Relaxed point defects in ZnNiGeO4 (P4122)

Each is one defect in a periodic cell, named by the atoms that it adds and removes. Nearby atoms may have rearranged, and its site needn't be the most stable one. Unless it was free, the lattice is the bulk crystal's, which may come from another functional.

One O vacancy (Ge16Ni16O63Zn16), relaxed in r2SCAN+U:
111
Lattice="5.8916 5.8916 -8.2373 5.8916 -5.8916 -8.2373 -5.8916 -5.8916 -8.2373" pbc="T T T"
Ge 2.959 -7.331 -20.585
O 4.334 -6.062 -20.569
Zn 4.594 -4.421 -19.472
O 2.839 -7.475 -18.68
O 8.674 -1.631 -18.689
Ge 7.207 -3.058 -18.566
Ni 1.497 -5.891 -18.534
O 6.048 -1.579 -18.544
O 2.879 -4.308 -18.383
Zn 4.412 -1.453 -17.499
Zn 10.28 -1.472 -17.535
O 1.579 -8.952 -16.626
O 1.59 -3.063 -16.627
O 7.456 -3.082 -16.616
O 1.59 -5.701 -16.475
O 4.337 -5.692 -16.478
Ni 0.004 -4.419 -16.474
Ge 2.955 -4.441 -16.478
Ni 5.901 -4.419 -16.482
O 4.327 -3.063 -16.326
Zn 7.355 -1.47 -15.451
Zn 1.463 -7.357 -15.439
Zn 1.457 -1.463 -15.449
O 3.063 -4.311 -14.567
O -0.197 -10.214 -14.43
Ge -1.453 -8.847 -14.412
O -0.201 -7.473 -14.423
Ni 4.413 -5.896 -14.405
O -0.194 -4.315 -14.416
O 5.702 -4.319 -14.424
Ge -1.452 -2.946 -14.416
Ge 4.443 -2.947 -14.411
O -0.193 -1.578 -14.413
O 5.699 -1.58 -14.413
Ni 4.416 -0.002 -14.414
Ni 10.307 0 -14.413
O 3.061 -7.474 -14.261
O 3.055 -1.581 -14.261
O 8.955 -1.575 -14.258
Zn 1.462 -4.434 -13.382
Zn 1.459 1.454 -13.409
Zn 7.358 1.458 -13.383
O -1.573 -8.743 -12.495
O -1.577 -2.829 -12.504
O 4.311 -2.836 -12.503
Ni -0.008 -7.366 -12.367
O -1.585 -6.087 -12.359
O 1.569 -6.088 -12.355
Ni 0.001 -1.475 -12.356
Ni 5.897 -1.478 -12.354
O 4.316 -0.198 -12.356
O 7.475 -0.195 -12.352
Ge 2.93 -7.362 -12.336
O 4.304 -6.099 -12.344
Ge 2.945 -1.447 -12.349
O 1.572 -0.182 -12.341
O 1.557 -8.733 -12.248
O 1.582 -2.83 -12.203
O 7.479 -2.832 -12.204
Zn -1.462 -4.433 -11.327
Zn 4.424 -4.439 -11.325
Zn 4.436 1.455 -11.32
O -3.067 -7.47 -10.445
O 2.821 -1.564 -10.442
Ni 1.465 -5.916 -10.294
O 0.192 -4.311 -10.296
O 6.083 -4.314 -10.301
Ge 1.45 -2.944 -10.294
Ge 7.342 -2.947 -10.298
O 0.195 -1.561 -10.294
O 6.09 -1.574 -10.295
Ni 1.443 0.032 -10.293
O 6.102 1.568 -10.294
Ge 7.349 2.943 -10.297
O 6.079 4.304 -10.292
O -3.06 -4.314 -10.147
O 2.827 -4.313 -10.147
O 2.836 1.541 -10.145
Zn -1.462 -1.468 -9.261
Zn 4.431 -1.463 -9.266
O 1.578 -3.059 -8.388
O 1.56 0.192 -8.254
O -4.317 -5.7 -8.239
O -1.58 -5.696 -8.234
O 1.571 -5.703 -8.238
O 4.307 -5.709 -8.246
Ge -2.949 -4.442 -8.239
Ni -0.001 -4.416 -8.236
Ge 2.944 -4.448 -8.24
Ni 5.885 -4.421 -8.246
O 4.311 0.191 -8.231
Ge 2.947 1.455 -8.244
O -1.582 -3.059 -8.084
O 4.305 -3.063 -8.089
O 4.307 2.832 -8.089
Zn 1.457 -1.466 -7.205
O -2.833 -4.316 -6.332
O 3.057 -4.318 -6.331
O 3.055 1.579 -6.33
O -0.193 -4.316 -6.176
Ge -1.453 -2.948 -6.173
O -0.195 -1.579 -6.173
Ni 4.41 -0.003 -6.178
O 3.056 -1.591 -6.023
Zn 1.463 1.46 -5.143
O -1.585 -2.845 -4.266
Ni -0.006 -1.484 -4.112
Ge 2.945 -1.459 -4.116
O 1.573 -0.2 -4.119
O 1.581 -2.837 -3.966
Ni 1.468 -0.004 -2.061
